Relaxed structures: monolayer arsenene on Pb(111)

The learned potential PET-MAD placed the sheet on the contact. DFT then relaxed the sheet and the contact's outer planes.

The sheet on a slab of the contact (As2Pb4), relaxed in r2SCAN+rVV10:
6
Lattice="3.5594 0 0 -1.7797 3.0825 0 0 0 26.9505" pbc="T T F"
Pb 0 0 7.001
Pb 1.78 1.028 9.717
Pb 0 2.055 12.603
Pb 0.001 0.007 15.352
As 1.777 0.4 18.662
As -0.003 1.428 20.036

The sheet on a slab of the contact (As2Pb5), relaxed in r2SCAN+rVV10:
7
Lattice="3.5594 0 0 -1.7797 3.0825 0 0 0 29.8469" pbc="T T F"
Pb 0 2.055 7.138
Pb 0 0 9.809
Pb 1.78 1.028 12.67
Pb 0 2.055 15.453
Pb 0.019 0.011 18.203
As 0.797 0.452 21.375
As 2.578 1.481 22.753
